Relaxed structures from a DFT study of interstitial H in amorphous In-Zn oxide (In:Zn = 1:5)

They can include metastable forms and reference structures, such as a clean host or a free molecule. Learned potentials proposed many of the starting structures, and made any amorphous part.

A periodic cell (HIn12O78Zn60, charge -1), relaxed in r2SCAN:
151
Lattice="12.2209 0 0 0 12.2209 0 0 0 12.2209" pbc="T T T"
Zn 7.691 1.135 0.019
O 5.096 6.847 0.005
O 0.07 6.982 0.145
In 5.081 11.614 0.212
Zn 10.392 6.429 0.346
O 5.62 1.643 0.436
Zn 3.291 6.22 0.365
Zn 6.333 5.449 0.601
O 0.308 10.016 0.551
O 11.931 0.565 0.702
O 2.325 3.242 0.686
Zn 1.451 11.675 0.689
Zn 3.507 1.807 0.844
Zn 10.298 1.862 0.794
In 10.648 11.046 0.893
O 8.265 5.674 1.149
O 9.127 0.257 1.168
Zn 0.436 3.207 1.221
O 10.013 8.053 1.243
O 7.065 9.247 1.185
H 2.215 5.602 1.338
Zn 1.014 8.329 1.272
In 4.984 8.593 1.27
O 2.942 8.042 1.433
Zn 8.118 7.689 1.745
O 5.166 4.609 1.904
O 10.85 3.158 2.097
O 4.935 10.671 2.122
O 7.973 2.79 2.163
Zn 2.987 4.333 2.336
In 5.915 2.732 2.36
Zn 9.072 4.487 2.604
O 1.941 11.787 2.624
O 3.82 2.373 2.709
Zn 8.595 1.041 2.842
O 6.013 7.384 2.843
Zn 0.186 5.72 2.904
Zn 6.686 10.199 2.911
O 10.833 10.492 2.949
O 1.057 4.064 3.006
O 0.54 7.626 3.108
In 10.662 8.148 3.281
Zn 3.454 10.796 3.348
O 10.532 5.908 3.393
Zn 2.585 7.586 3.383
Zn 5.128 5.809 3.483
Zn 0.208 11.477 3.516
O 7.502 11.815 3.524
O 8.631 8.709 3.575
O 3.18 5.836 3.805
In 2.563 1.319 3.946
Zn 11.204 2.401 3.92
Zn 9.108 10.678 3.864
O 0.484 1.165 4.246
O 3.002 9.2 4.324
O 6.203 2.151 4.389
Zn 7.04 7.918 4.417
O 9.586 1.417 4.474
O 8.479 4.514 4.599
Zn 6.022 0.195 4.693
O 4.005 12.196 4.744
Zn 8.048 2.657 4.868
O 6.298 9.693 4.875
Zn 1.159 4.006 4.976
O 5.268 4.863 5.19
Zn 10.292 5.105 5.194
O 2.703 2.901 5.429
Zn 4.724 3.025 5.398
O 0.375 10.838 5.379
O 11.492 3.592 5.506
O 10.859 8.201 5.482
Zn 4.597 9.154 5.553
Zn 7.049 5.114 5.835
Zn 3.417 5.702 5.812
O 9.34 10.927 5.759
O 1.215 5.718 5.933
Zn 0.239 7.285 5.885
Zn 1.897 9.844 5.866
Zn 0.742 0.449 6.071
O 7.387 7.025 6.069
Zn 11.027 10.02 6.295
O 4.168 7.406 6.407
Zn 9.246 7.514 6.53
In 9.441 0.603 6.562
O 6.295 12.06 6.585
In 7.47 10.332 6.729
O 8.339 2.294 6.81
O 3.512 10.152 6.917
In 4.203 12.132 7.034
O 11.407 0.962 7.128
O 10.013 5.769 7.085
O 4.762 2.085 7.154
O 1.249 8.376 7.159
O 2.203 0.674 7.335
Zn 11.539 2.891 7.349
Zn 5.851 7.203 7.335
Zn 8.958 4.109 7.603
Zn 6.576 2.383 7.735
O 7.044 4.357 7.677
O 3.121 4.844 7.655
O 8.992 9.057 7.703
In 2.823 2.695 7.766
Zn 1.128 5.184 7.809
Zn 3.113 8.331 7.782
O 6.165 9.108 7.796
O 11.601 10.531 8.105
O 0.903 3.296 8.375
O 8.369 11.686 8.398
Zn 0.131 0.059 8.635
Zn 0.278 8.916 8.745
O 10.201 3.285 8.818
Zn 7.724 8.339 8.979
O 5.467 6.359 9.064
Zn 3.767 5.613 9.248
In 10.246 6.447 9.241
O 4.742 11.855 9.235
O 0.03 5.799 9.273
Zn 5.156 9.949 9.273
Zn 6.927 5.15 9.445
O 8.237 6.557 9.388
In 9.9 10.565 9.36
Zn 6.746 12.209 9.429
O 3.829 8.484 9.511
O 7.06 1.903 9.591
O 10.798 8.406 9.699
Zn 9.239 1.786 9.754
O 10.628 0.404 9.925
O 3.665 2.527 10.043
O 1.304 0.094 10.118
Zn 3.146 0.543 10.126
Zn 11.512 4.029 10.097
O 1.165 8.6 10.435
O 6.734 9.095 10.413
Zn 5.398 7.672 10.523
Zn 5.595 2.668 10.744
Zn 1.051 6.619 10.735
O 2.66 5.497 10.787
Zn 12.136 1.108 11.022
Zn 2.185 3.524 10.988
Zn 2.778 9.283 10.969
O 10.16 5.237 11.104
O 6.639 4.316 11.185
O 0.24 3.02 11.373
O 9.721 10.156 11.448
O 6.915 11.757 11.422
Zn 11.508 8.761 11.491
O 9.04 2.413 11.628
Zn 8.57 4.289 11.724
O 4.37 9.775 11.768
Zn 7.797 9.982 11.77
O 3.145 0.168 12.162

A periodic cell (HIn12O78Zn60, charge -1), relaxed in HSE06:
151
Lattice="12.2209 0 0 0 12.2209 0 0 0 12.2209" pbc="T T T"
Zn 7.688 1.137 0.049
O 5.1 6.851 0.005
O 0.063 6.987 0.132
In 5.07 11.599 0.214
Zn 10.393 6.432 0.345
O 5.615 1.645 0.448
Zn 3.287 6.228 0.354
O 0.307 10.017 0.547
Zn 6.323 5.441 0.596
O 11.929 0.558 0.691
O 2.327 3.234 0.684
Zn 1.45 11.681 0.707
Zn 3.52 1.809 0.837
Zn 10.296 1.854 0.797
In 10.655 11.046 0.892
O 9.139 0.25 1.173
Zn 0.44 3.212 1.223
O 8.26 5.66 1.157
O 7.06 9.232 1.183
H 2.211 5.604 1.343
O 10.014 8.043 1.259
Zn 1.004 8.322 1.27
In 4.984 8.585 1.269
O 2.941 8.048 1.424
Zn 8.123 7.689 1.75
O 5.172 4.598 1.91
O 10.85 3.147 2.099
O 4.936 10.661 2.113
O 7.955 2.767 2.164
Zn 2.98 4.324 2.344
In 5.906 2.728 2.365
Zn 9.059 4.474 2.611
O 1.941 11.79 2.633
O 3.819 2.36 2.711
Zn 8.588 1.025 2.845
Zn 0.19 5.729 2.919
O 5.993 7.397 2.855
Zn 6.679 10.185 2.909
O 10.834 10.496 2.941
O 1.051 4.067 3.007
O 0.534 7.636 3.106
In 10.659 8.137 3.285
Zn 3.458 10.801 3.343
O 10.538 5.912 3.404
Zn 2.586 7.595 3.368
Zn 5.114 5.808 3.477
Zn 0.211 11.473 3.533
O 7.506 11.795 3.519
O 8.636 8.701 3.576
O 3.172 5.844 3.807
Zn 11.212 2.391 3.925
Zn 9.112 10.661 3.872
In 2.574 1.316 3.952
O 0.507 1.167 4.254
O 3.004 9.206 4.321
O 6.207 2.144 4.381
Zn 7.04 7.924 4.421
O 9.586 1.409 4.47
O 8.481 4.503 4.601
Zn 6.03 0.187 4.692
O 4.007 12.199 4.738
Zn 8.052 2.649 4.869
O 6.305 9.694 4.882
Zn 1.157 4.001 4.978
O 5.269 4.864 5.187
Zn 10.295 5.094 5.195
O 2.711 2.903 5.418
Zn 4.734 3.025 5.396
O 0.373 10.84 5.393
O 11.491 3.581 5.51
O 10.857 8.201 5.477
Zn 4.596 9.163 5.552
Zn 7.048 5.113 5.835
Zn 3.418 5.709 5.812
O 9.333 10.937 5.766
O 1.199 5.716 5.933
Zn 0.245 7.299 5.895
Zn 1.905 9.85 5.861
Zn 0.746 0.448 6.081
O 7.382 7.018 6.066
Zn 11.018 10.018 6.299
O 4.165 7.414 6.407
In 9.449 0.606 6.544
Zn 9.239 7.512 6.533
O 6.293 12.052 6.582
In 7.473 10.341 6.738
O 8.348 2.28 6.807
O 3.52 10.169 6.912
In 4.215 12.141 7.029
O 11.4 0.953 7.124
O 10.014 5.771 7.085
O 4.769 2.089 7.153
O 1.247 8.392 7.161
O 2.233 0.685 7.311
Zn 5.845 7.211 7.333
Zn 11.544 2.878 7.358
Zn 8.965 4.109 7.603
Zn 6.587 2.382 7.742
In 2.83 2.696 7.74
O 7.056 4.35 7.675
O 3.12 4.84 7.655
O 8.992 9.064 7.695
Zn 1.126 5.167 7.806
Zn 3.116 8.353 7.77
O 6.176 9.109 7.787
O 11.579 10.528 8.117
O 0.922 3.281 8.351
O 8.364 11.675 8.412
Zn 0.096 0.055 8.651
Zn 0.27 8.923 8.747
O 10.203 3.281 8.818
Zn 7.73 8.348 8.976
O 5.463 6.368 9.069
Zn 3.776 5.595 9.247
In 10.247 6.455 9.24
Zn 5.156 9.949 9.248
O 4.747 11.854 9.227
O 0.015 5.789 9.265
Zn 6.928 5.17 9.435
O 8.247 6.563 9.361
In 9.893 10.576 9.367
O 3.833 8.495 9.501
Zn 6.748 12.208 9.454
O 7.06 1.899 9.596
O 10.791 8.402 9.701
Zn 9.241 1.789 9.762
O 10.63 0.405 9.928
O 3.67 2.537 10.048
O 1.308 0.114 10.098
Zn 3.151 0.557 10.12
Zn 11.486 4.039 10.113
O 1.168 8.601 10.427
O 6.737 9.11 10.401
Zn 5.397 7.69 10.525
Zn 1.038 6.621 10.717
Zn 5.601 2.668 10.752
O 2.654 5.507 10.781
Zn 12.153 1.114 11.023
Zn 2.186 3.533 10.991
Zn 2.786 9.278 10.958
O 10.141 5.252 11.095
O 6.642 4.324 11.175
O 0.234 3.032 11.374
O 9.722 10.168 11.448
O 6.9 11.762 11.45
Zn 11.524 8.771 11.479
O 9.036 2.411 11.634
Zn 8.565 4.287 11.734
O 4.37 9.764 11.78
Zn 7.789 9.986 11.775
O 3.151 0.162 12.161

A periodic cell (HIn12O78Zn60, charge -1), relaxed in r2SCAN:
151
Lattice="12.2209 0 0 0 12.2209 0 0 0 12.2209" pbc="T T T"
O 3.061 0.471 0.026
Zn 7.619 1.248 0.127
O 5.2 6.788 0.056
Zn 1.391 11.675 0.327
In 4.878 11.716 0.286
O 5.521 1.798 0.423
Zn 3.41 5.949 0.373
O 0.157 10.04 0.369
Zn 10.363 6.054 0.48
O 11.898 0.644 0.616
Zn 6.508 5.403 0.576
O 0.127 5.8 0.583
Zn 10.283 1.948 0.722
O 2.722 4.007 0.683
Zn 3.462 2.19 0.76
In 10.634 11.14 0.913
Zn 0.345 3.853 0.967
O 9.143 0.335 1.141
O 10.29 7.923 1.079
O 8.365 5.806 1.201
O 2.911 7.767 1.319
In 4.947 8.569 1.264
O 7.064 9.19 1.255
Zn 8.347 7.79 1.62
Zn 1.33 9.081 1.615
O 10.72 3.432 1.853
O 7.884 2.728 2
O 5.356 4.703 1.973
H 0.19 1.064 2.134
O 4.899 10.669 2.127
O 1.787 10.934 2.274
In 5.844 2.75 2.392
Zn 9.007 4.425 2.521
Zn 0.261 5.961 2.608
Zn 2.917 4.242 2.677
Zn 8.571 1.05 2.802
O 3.7 2.385 2.753
Zn 6.623 10.235 2.935
O 10.807 10.444 2.94
O 0.938 4.146 2.976
O 0.65 7.86 3.033
O 0.309 1.122 3.12
O 5.627 7.671 3.117
In 10.773 8.191 3.284
O 10.696 6.044 3.448
Zn 2.654 7.598 3.397
Zn 3.405 10.917 3.372
Zn 5.141 5.877 3.506
O 8.694 8.633 3.484
Zn 0.29 11.355 3.505
O 7.58 11.804 3.547
Zn 11.375 2.665 3.607
O 3.142 5.811 3.804
Zn 9.098 10.58 3.919
O 9.739 1.63 4.217
In 2.59 1.423 4.275
O 3.027 9.224 4.33
O 6.262 2.189 4.403
Zn 7.061 8.008 4.392
O 8.546 4.539 4.504
Zn 6.122 0.19 4.738
O 4.172 12.173 4.733
Zn 8.11 2.702 4.847
Zn 1.179 4.184 4.969
O 6.421 9.812 4.985
Zn 10.383 5.131 5.127
O 5.327 4.971 5.22
O 11.562 3.545 5.431
O 0.391 10.908 5.409
Zn 4.873 3.129 5.493
O 2.822 3.224 5.537
O 10.889 8.275 5.516
Zn 4.653 9.228 5.482
Zn 7.147 5.163 5.809
Zn 1.895 9.815 5.849
O 9.418 11.015 5.802
Zn 3.472 5.73 5.889
O 1.238 5.81 6.013
O 7.429 7.074 6.034
Zn 0.226 7.343 5.992
Zn 1.161 0.409 6.129
In 9.933 0.755 6.1
O 4.193 7.493 6.391
Zn 11.075 10.034 6.413
Zn 9.279 7.526 6.524
O 6.396 0.021 6.688
O 8.569 2.153 6.713
O 3.523 10.216 6.885
In 7.551 10.489 6.907
O 11.744 0.946 7.048
O 10.061 5.751 7.044
In 4.296 12.15 7.132
O 4.827 2.126 7.169
Zn 11.725 2.891 7.304
Zn 5.902 7.347 7.285
O 1.247 8.437 7.281
Zn 9.092 4.009 7.532
O 7.178 4.189 7.538
Zn 6.756 2.058 7.591
O 2.377 0.733 7.712
O 9.038 9.069 7.707
In 2.959 2.851 7.844
O 3.163 5.012 7.776
Zn 3.161 8.454 7.765
Zn 1.188 5.302 7.903
O 6.177 9.211 7.895
O 11.669 10.442 8.231
O 0.983 3.383 8.425
O 8.247 11.522 8.744
Zn 0.217 12.187 8.691
O 10.311 3.17 8.752
O 5.543 6.389 8.973
Zn 7.751 8.393 9.007
Zn 0.297 8.793 8.969
Zn 6.926 5.095 9.21
Zn 3.677 6.118 9.246
In 10.232 6.429 9.231
O 8.219 6.557 9.322
O 4.722 11.783 9.337
O 0.024 5.832 9.35
O 7.059 1.857 9.535
Zn 5.117 9.855 9.491
In 9.934 10.537 9.45
Zn 9.219 1.627 9.61
O 3.775 8.294 9.572
Zn 6.673 12.158 9.663
O 10.725 0.396 9.842
O 10.729 8.378 9.832
Zn 3.085 0.561 10.037
O 3.693 2.54 10.043
Zn 11.614 3.971 10.004
O 1.291 12.163 10.317
O 6.737 9.05 10.511
Zn 5.628 7.482 10.566
Zn 5.622 2.683 10.673
O 1.044 8.309 10.712
O 2.652 5.619 10.78
Zn 2.323 3.669 10.896
Zn 12.134 1.206 10.965
O 10.155 5.126 10.991
O 6.671 4.356 11.063
Zn 0.867 6.413 11.085
Zn 2.722 8.953 11.121
Zn 8.571 4.143 11.293
O 0.47 3.064 11.352
O 9.038 2.308 11.481
O 9.613 10.213 11.536
O 6.778 11.81 11.647
Zn 11.206 8.713 11.694
O 4.231 9.823 11.796
Zn 7.702 10.072 11.858

A periodic cell (HIn12O78Zn60, charge -1), relaxed in HSE06:
151
Lattice="12.2209 0 0 0 12.2209 0 0 0 12.2209" pbc="T T T"
O 3.071 0.461 0.025
O 5.194 6.798 0.05
Zn 7.617 1.253 0.154
In 4.866 11.689 0.281
O 5.517 1.812 0.429
Zn 3.406 5.954 0.371
O 0.159 10.046 0.377
Zn 1.397 11.689 0.37
Zn 10.366 6.051 0.487
O 11.893 0.635 0.602
Zn 6.491 5.405 0.564
O 0.127 5.799 0.58
Zn 10.28 1.939 0.728
O 2.742 4.002 0.679
Zn 3.484 2.181 0.766
In 10.639 11.137 0.917
Zn 0.336 3.857 0.97
O 9.158 0.325 1.147
O 10.291 7.919 1.081
O 8.365 5.784 1.191
O 7.06 9.172 1.24
O 2.914 7.761 1.339
In 4.942 8.56 1.274
Zn 8.354 7.784 1.619
Zn 1.327 9.086 1.63
O 10.707 3.43 1.858
O 7.867 2.689 1.989
O 5.377 4.693 1.98
H 0.121 1.041 2.121
O 4.905 10.669 2.124
O 1.79 10.935 2.289
In 5.841 2.747 2.396
Zn 8.974 4.391 2.51
Zn 0.257 5.967 2.604
Zn 2.91 4.226 2.677
Zn 8.571 1.025 2.808
O 3.709 2.378 2.761
Zn 6.624 10.22 2.925
O 10.806 10.435 2.934
O 0.939 4.15 2.97
O 0.649 7.866 3.041
O 0.243 1.101 3.099
O 5.642 7.664 3.106
In 10.775 8.193 3.288
Zn 2.655 7.598 3.403
Zn 3.418 10.911 3.376
Zn 5.135 5.874 3.501
O 10.711 6.065 3.463
O 8.699 8.627 3.478
Zn 0.287 11.359 3.518
O 7.583 11.781 3.544
Zn 11.362 2.653 3.612
O 3.144 5.806 3.798
Zn 9.104 10.566 3.933
O 9.718 1.623 4.228
In 2.615 1.428 4.291
O 3.035 9.225 4.34
O 6.269 2.184 4.394
Zn 7.067 8.009 4.395
O 8.548 4.527 4.495
Zn 6.136 0.184 4.744
O 4.185 12.176 4.737
Zn 8.109 2.697 4.862
Zn 1.176 4.18 4.966
O 6.427 9.805 4.981
Zn 10.384 5.124 5.12
O 5.339 4.974 5.217
O 11.561 3.536 5.428
O 0.396 10.908 5.421
Zn 4.888 3.133 5.491
O 2.841 3.242 5.534
O 10.889 8.281 5.511
Zn 4.659 9.235 5.499
Zn 7.156 5.161 5.807
O 9.418 11.031 5.811
Zn 3.474 5.718 5.883
Zn 1.909 9.833 5.857
O 1.223 5.808 6.011
O 7.432 7.065 6.028
Zn 0.231 7.355 5.997
Zn 1.156 0.43 6.116
In 9.928 0.761 6.099
O 4.189 7.486 6.389
Zn 11.071 10.037 6.417
Zn 9.278 7.526 6.529
O 6.399 0.007 6.691
O 8.577 2.149 6.723
O 3.536 10.228 6.897
In 7.558 10.489 6.911
O 11.732 0.941 7.04
O 10.069 5.755 7.042
In 4.307 12.164 7.118
O 4.841 2.133 7.167
Zn 11.731 2.88 7.311
Zn 5.899 7.333 7.276
O 1.242 8.448 7.285
Zn 9.102 4.019 7.534
O 7.192 4.196 7.544
Zn 6.763 2.075 7.609
O 2.406 0.749 7.688
Zn 3.155 8.449 7.749
O 9.039 9.074 7.695
In 2.97 2.852 7.827
O 3.163 5.006 7.776
Zn 1.186 5.285 7.894
O 6.189 9.198 7.858
O 11.646 10.439 8.244
O 0.999 3.374 8.41
Zn 0.189 12.182 8.688
O 10.317 3.176 8.754
O 8.228 11.481 8.762
O 5.547 6.408 8.986
Zn 7.754 8.402 9.001
Zn 0.285 8.798 8.976
Zn 6.931 5.12 9.211
In 10.235 6.439 9.237
O 0.016 5.831 9.34
Zn 3.7 6.08 9.251
O 8.234 6.569 9.294
O 4.728 11.785 9.326
Zn 5.117 9.864 9.404
O 7.066 1.854 9.547
In 9.928 10.548 9.462
Zn 9.228 1.65 9.628
O 3.783 8.317 9.555
Zn 6.675 12.162 9.682
O 10.714 0.398 9.843
O 10.718 8.377 9.84
Zn 3.086 0.572 10.011
O 3.692 2.55 10.039
Zn 11.604 3.985 10.01
O 1.294 12.184 10.286
O 6.722 9.083 10.482
Zn 5.591 7.535 10.566
Zn 5.625 2.688 10.684
O 1.038 8.312 10.714
O 2.653 5.624 10.78
Zn 2.32 3.671 10.901
Zn 12.151 1.2 10.961
O 10.148 5.145 10.985
O 6.679 4.362 11.056
Zn 0.866 6.414 11.07
Zn 2.726 8.95 11.097
Zn 8.575 4.15 11.325
O 0.46 3.07 11.351
O 9.036 2.316 11.495
O 9.612 10.222 11.542
Zn 11.202 8.725 11.698
O 6.761 11.82 11.671
O 4.21 9.803 11.84
Zn 7.688 10.075 11.85

A periodic cell (In12O78Zn60), relaxed in r2SCAN:
150
Lattice="12.2209 0 0 0 12.2209 0 0 0 12.2209" pbc="T T T"
O 3.058 0.466 0.034
O 5.18 6.785 0.044
Zn 3.391 5.963 0.293
In 4.886 11.686 0.3
O 5.618 1.755 0.425
Zn 10.374 6.087 0.429
O 0.192 10.079 0.367
Zn 3.557 2.229 0.644
O 2.819 4.032 0.597
Zn 6.505 5.433 0.594
O 0.118 5.744 0.563
Zn 1.387 11.777 0.578
O 11.898 0.634 0.696
Zn 10.278 1.924 0.782
In 10.621 11.134 0.871
Zn 0.306 3.782 0.987
O 9.091 0.304 1.11
O 10.31 7.934 1.067
O 8.396 5.791 1.185
O 7.045 9.166 1.236
O 2.881 7.757 1.317
In 4.924 8.548 1.266
Zn 8.353 7.784 1.584
Zn 1.301 9.061 1.606
O 10.816 3.297 1.992
O 5.389 4.695 1.994
O 4.899 10.662 2.144
O 7.997 2.807 2.315
In 5.925 2.749 2.371
O 1.762 10.942 2.358
O 3.766 2.403 2.621
Zn 2.996 4.285 2.57
Zn 9.16 4.516 2.599
Zn 0.261 5.918 2.569
Zn 8.619 0.994 2.805
O 1.034 4.122 2.916
Zn 6.631 10.2 2.923
O 10.792 10.462 2.912
O 0.624 7.826 3.015
O 5.621 7.652 3.106
In 10.758 8.156 3.274
O 10.677 5.974 3.404
Zn 2.627 7.561 3.384
Zn 3.41 10.809 3.379
Zn 5.161 5.862 3.527
O 8.688 8.62 3.454
Zn 0.235 11.344 3.515
O 7.541 11.796 3.538
Zn 11.471 2.469 3.709
O 3.156 5.79 3.802
Zn 9.087 10.576 3.887
O 0.705 1.052 4.093
In 2.74 1.5 4.151
O 9.818 1.477 4.245
O 6.19 2.161 4.402
Zn 7.062 7.982 4.373
O 3.003 9.167 4.351
O 8.574 4.569 4.59
Zn 6.078 0.194 4.723
Zn 8.112 2.708 4.673
O 4.03 12.186 4.692
Zn 1.186 4.208 4.895
O 6.378 9.779 4.955
Zn 10.416 5.111 5.155
O 5.322 4.974 5.251
O 2.791 3.139 5.443
O 11.599 3.547 5.434
O 0.347 10.8 5.409
Zn 4.891 3.146 5.538
O 10.859 8.223 5.498
Zn 4.637 9.166 5.502
Zn 7.152 5.146 5.839
O 9.358 10.941 5.782
Zn 3.444 5.734 5.864
Zn 1.877 9.785 5.883
Zn 0.852 0.378 6.025
O 1.231 5.799 5.99
O 7.408 7.07 6.028
Zn 0.213 7.331 6.002
In 9.714 0.693 6.184
O 4.159 7.461 6.422
Zn 11.012 9.983 6.416
Zn 9.256 7.493 6.535
O 8.441 2.208 6.614
O 6.316 12.173 6.643
O 3.511 10.179 6.888
In 7.495 10.425 6.859
O 11.545 0.928 7.084
O 10.053 5.734 7.065
In 4.235 12.131 7.094
O 2.3 0.778 7.22
O 4.801 2.116 7.189
Zn 11.666 2.873 7.288
Zn 5.885 7.299 7.278
O 1.223 8.401 7.306
Zn 9.053 3.997 7.513
Zn 6.717 2.143 7.614
O 7.14 4.216 7.594
O 3.13 4.924 7.701
O 9.001 9.035 7.714
In 2.885 2.781 7.777
Zn 3.132 8.415 7.796
Zn 1.149 5.253 7.872
O 6.137 9.175 7.868
O 11.611 10.425 8.224
O 0.946 3.33 8.413
O 8.244 11.54 8.639
O 10.261 3.146 8.748
Zn 0.076 12.205 8.669
O 5.503 6.376 8.973
Zn 7.703 8.364 9.008
Zn 0.258 8.781 8.967
Zn 3.675 5.986 9.181
In 10.215 6.409 9.227
Zn 6.913 5.114 9.27
O 0.003 5.786 9.329
O 4.673 11.804 9.287
O 8.205 6.555 9.355
Zn 5.078 9.875 9.426
In 9.873 10.501 9.435
O 7.073 1.84 9.544
O 3.754 8.338 9.595
Zn 6.653 12.141 9.562
Zn 9.231 1.643 9.669
O 10.708 8.356 9.832
O 10.674 0.354 9.939
Zn 11.585 3.93 10.005
O 1.31 0.105 10.109
Zn 3.133 0.567 10.14
O 3.7 2.528 10.052
Zn 5.504 7.521 10.542
O 6.67 9.055 10.477
Zn 5.636 2.692 10.652
O 2.62 5.61 10.707
O 1 8.29 10.728
Zn 2.282 3.657 10.86
Zn 12.161 1.149 11.021
O 10.148 5.104 10.984
O 6.656 4.35 11.098
Zn 0.838 6.378 11.055
Zn 2.673 8.963 11.134
O 0.455 3.043 11.363
Zn 8.554 4.165 11.361
O 9.586 10.18 11.524
O 6.734 11.743 11.547
O 9.02 2.326 11.555
Zn 11.254 8.72 11.678
O 4.173 9.819 11.848
Zn 7.674 10.018 11.825
Zn 7.63 1.12 12.212
